Relaxed structures: R-3m CuGaO2(01-12) on F-43m InP(100)

2 cells of CuGaO2(01-12) on 2 of InP(100), with [01-1-1] along [001]; the film is strained by −0.6% and −1.5% in the plane and +1.3% along its normal. The learned potential PET-MAD placed the film on the substrate, for up to three pairs of terminations. DFT then relaxed up to 6 Å on each side of the interface, with the rest of the substrate held and the rest of the film rigid, and the same atoms of each slab alone.

The interface (18 Cu, 18 Ga, 16 In, 36 O and 16 P atoms), relaxed in r2SCAN+rVV10:
104
Lattice="4.162 4.162 0 -4.162 4.162 0 0 0 57.6" pbc="T T F"
In -0.001 0.005 6.695
P 0.001 2.387 6.902
P 0.001 5.946 6.9
In -2.08 6.242 8.455
In 2.078 6.242 8.456
P -2.088 4.161 9.943
P 2.088 4.16 9.944
In 0 0 11.407
In 0 4.162 11.407
P 0 2.081 12.878
P 0 6.243 12.878
In -2.081 2.081 14.35
In 2.081 2.081 14.35
P -2.081 4.162 15.821
P 2.081 4.162 15.821
In 0 0 17.293
In 0 4.162 17.293
P 0 2.081 18.764
P 0 6.243 18.764
In -2.081 2.081 20.236
In 2.081 2.081 20.236
P -2.081 4.162 21.707
P 2.081 4.162 21.707
In 0 0 23.179
In 0 4.162 23.179
P 0.033 2.1 24.636
P -0.015 6.226 24.646
In 2.101 6.214 26.075
In 2.083 2.116 26.171
P -2.374 4.112 27.641
P 2.446 4.214 27.659
In 0.047 4.223 27.961
O 1.609 2.038 29.962
O -0.349 4.121 30.1
Ga -2.278 4.369 30.395
Cu 2.853 3.296 30.48
Ga -0.099 2.293 30.66
Cu 0.864 5.349 30.718
O -0.02 0.35 31.019
O -2.028 2.467 30.998
O -1.948 4.667 32.41
O 0.158 2.583 32.527
Ga 0.349 0.674 32.981
Ga -1.735 2.813 32.987
Cu 1.402 3.829 33.04
Cu -0.707 5.905 32.964
O 2.635 5.08 33.533
O 0.543 7.131 33.531
O 0.708 1.054 34.913
O -1.381 3.148 34.914
Ga -1.176 1.26 35.461
Cu 1.945 2.301 35.461
Ga -3.257 3.341 35.461
Cu -0.136 4.382 35.461
O 3.185 3.535 36.011
O 1.104 5.616 36.011
O -0.846 1.599 37.399
O -2.928 3.68 37.399
Cu 0.394 2.831 37.949
Ga 3.516 3.871 37.948
Cu -1.687 4.912 37.949
Ga 1.435 5.952 37.948
O 1.634 4.065 38.498
O -0.447 6.146 38.498
O 3.846 4.21 39.886
O 1.765 6.29 39.886
Cu 0.924 1.28 40.436
Cu -1.157 3.361 40.436
Ga 1.965 4.401 40.436
Ga -0.116 6.482 40.436
O 2.164 2.514 40.986
O 0.083 4.595 40.986
O 2.295 4.739 42.374
O 0.214 6.821 42.374
Cu -0.627 1.81 42.923
Ga 2.495 2.85 42.923
Cu -2.708 3.891 42.923
Ga 0.414 4.931 42.923
O 0.613 3.044 43.473
O -1.468 5.125 43.473
O 2.825 3.188 44.861
O 0.744 5.269 44.861
Cu -0.097 0.259 45.411
Cu -2.178 2.34 45.411
Ga 0.944 3.38 45.411
Ga -1.137 5.461 45.411
O 1.143 1.493 45.96
O -0.938 3.574 45.96
O 1.302 3.735 47.332
O -0.779 5.816 47.332
Cu 2.545 4.974 47.843
Cu 0.464 7.055 47.843
Ga 1.519 1.871 47.903
Ga -0.562 3.952 47.903
O -0.378 2.054 48.377
O -2.459 4.135 48.377
O 1.819 2.169 49.882
O -0.262 4.25 49.882
Ga -0.17 2.261 50.293
Cu 3.096 3.445 50.312
Ga -2.251 4.342 50.293
Cu 1.015 5.526 50.312
O 0.169 0.52 50.919
O -1.912 2.601 50.919

The strained slab of R-3m CuGaO2(01-12) alone (18 Cu, 18 Ga and 36 O atoms), relaxed in r2SCAN+rVV10:
72
Lattice="4.162 4.162 0 -4.162 4.162 0 0 0 34.56" pbc="T T F"
O 1.685 2.04 6.808
O -0.396 4.121 6.808
Ga -0.061 2.376 7.424
Cu 2.918 3.273 7.409
Ga -2.142 4.457 7.424
Cu 0.837 5.354 7.409
O 0.03 0.386 7.831
O -2.051 2.467 7.831
O 0.151 2.587 9.334
O -1.93 4.668 9.334
Ga 0.335 0.691 9.816
Ga -1.746 2.772 9.816
Cu 1.389 3.825 9.875
Cu -0.692 5.906 9.875
O 2.631 5.067 10.377
O 0.55 7.148 10.377
O 0.708 1.064 11.753
O -1.373 3.145 11.753
Ga -1.17 1.266 12.305
Cu 1.951 2.307 12.305
Ga -3.251 3.347 12.305
Cu -0.13 4.388 12.305
O 3.19 3.541 12.854
O 1.109 5.622 12.854
O -0.841 1.604 14.242
O -2.922 3.685 14.242
Cu 0.4 2.837 14.792
Ga 3.522 3.877 14.792
Cu -1.681 4.918 14.792
Ga 1.441 5.958 14.792
O 1.639 4.071 15.342
O -0.442 6.152 15.342
O 3.851 4.215 16.73
O 1.77 6.296 16.73
Cu 0.93 1.286 17.28
Cu -1.151 3.367 17.28
Ga 1.971 4.407 17.279
Ga -0.11 6.488 17.279
O 2.169 2.52 17.829
O 0.088 4.601 17.829
O 2.3 4.745 19.217
O 0.219 6.826 19.217
Cu -0.621 1.816 19.767
Ga 2.501 2.856 19.767
Cu -2.702 3.897 19.767
Ga 0.42 4.937 19.767
O 0.618 3.05 20.317
O -1.463 5.131 20.317
O 2.83 3.194 21.705
O 0.749 5.275 21.705
Cu -0.091 0.265 22.255
Cu -2.172 2.346 22.255
Ga 0.95 3.386 22.254
Ga -1.131 5.467 22.254
O 1.148 1.499 22.804
O -0.933 3.58 22.804
O 1.307 3.74 24.175
O -0.774 5.821 24.175
Ga 1.524 1.876 24.747
Ga -0.557 3.957 24.747
Cu 2.551 4.98 24.687
Cu 0.47 7.061 24.687
O -0.373 2.06 25.22
O -2.454 4.141 25.22
O 1.824 2.175 26.726
O -0.257 4.256 26.726
Ga -0.165 2.267 27.136
Ga -2.245 4.348 27.136
Cu 3.102 3.45 27.155
Cu 1.021 5.531 27.155
O 0.174 0.525 27.763
O -1.907 2.606 27.763

The interface (18 Cu, 18 Ga, 16 In, 36 O and 16 P atoms), relaxed in r2SCAN+rVV10:
104
Lattice="4.162 4.162 0 -4.162 4.162 0 0 0 60.48" pbc="T T F"
P 0.004 6.188 7.577
In -1.606 6.25 9.399
In 1.603 6.253 9.41
P -2.086 4.17 10.811
P 2.081 4.167 10.808
In -0.003 0.025 12.306
In -0.002 4.137 12.302
P 0 2.081 13.771
P 0 6.243 13.771
In -2.081 2.081 15.242
In 2.081 2.081 15.242
P -2.081 4.162 16.714
P 2.081 4.162 16.714
In 0 0 18.185
In 0 4.162 18.185
P 0 2.081 19.657
P 0 6.243 19.657
In -2.081 2.081 21.128
In 2.081 2.081 21.128
P -2.081 4.162 22.6
P 2.081 4.162 22.6
In 0 0 24.071
In 0 4.162 24.071
P 0 2.081 25.543
P 0 6.243 25.543
In -2.054 6.222 26.967
In 2.03 6.18 27.08
P -1.948 4.171 28.423
P 2.296 4.051 28.636
In 0.263 0.776 29.82
In -0.374 5.247 30.127
P 1.201 3.211 30.38
O -1.887 1.99 31.916
O -3.995 4.18 31.858
Ga 2.418 4.312 32.444
Ga 0.456 6.461 32.433
Cu -0.69 3.224 32.593
Cu -2.747 5.359 32.636
O 0.549 4.518 33.102
O -1.456 6.618 33.079
O 2.86 4.72 34.39
O 0.794 6.821 34.376
Cu -2.131 3.893 34.947
Cu -0.06 1.798 34.951
Ga 0.982 4.927 34.96
Ga -1.085 7.017 34.964
O 1.18 3.034 35.529
O -0.898 5.13 35.532
O 1.35 5.293 36.883
O -0.73 7.374 36.888
Cu -1.575 2.367 37.438
Ga 1.547 3.407 37.438
Cu -3.656 4.448 37.438
Ga -0.534 5.488 37.438
O -0.335 3.601 37.988
O -2.416 5.682 37.988
O 1.877 3.745 39.376
O -0.204 5.826 39.376
Ga -0.004 3.937 39.925
Cu 3.117 4.978 39.925
Ga -2.085 6.018 39.925
Cu 1.036 7.059 39.925
O 0.195 2.05 40.475
O -1.886 4.131 40.475
O 0.326 4.275 41.863
O -1.755 6.356 41.863
Ga 0.526 2.386 42.413
Ga -1.555 4.467 42.413
Cu 1.566 5.508 42.413
Cu -0.515 7.589 42.413
O -1.356 2.58 42.962
O -3.437 4.661 42.962
O 0.856 2.724 44.35
O -1.225 4.805 44.35
Ga -1.025 2.916 44.9
Cu 2.096 3.957 44.9
Ga -3.106 4.997 44.9
Cu 0.015 6.038 44.9
O -0.826 1.029 45.45
O -2.907 3.11 45.45
O -0.695 3.254 46.838
O -2.776 5.335 46.838
Ga -0.495 1.365 47.387
Ga -2.576 3.446 47.387
Cu 0.545 4.487 47.388
Cu -1.536 6.568 47.388
O 1.785 5.721 47.937
O -0.296 7.802 47.937
O -0.137 1.719 49.309
O -2.218 3.801 49.309
Cu 1.106 2.959 49.82
Cu -0.975 5.04 49.82
Ga 2.161 6.098 49.88
Ga 0.08 8.18 49.88
O 2.345 4.201 50.353
O 0.264 6.282 50.353
O -1.701 2.235 51.859
O -3.782 4.316 51.859
Cu -0.424 3.51 52.288
Ga 2.553 4.408 52.27
Cu -2.505 5.591 52.288
Ga 0.472 6.489 52.27
O 0.811 4.747 52.896
O -1.27 6.829 52.896
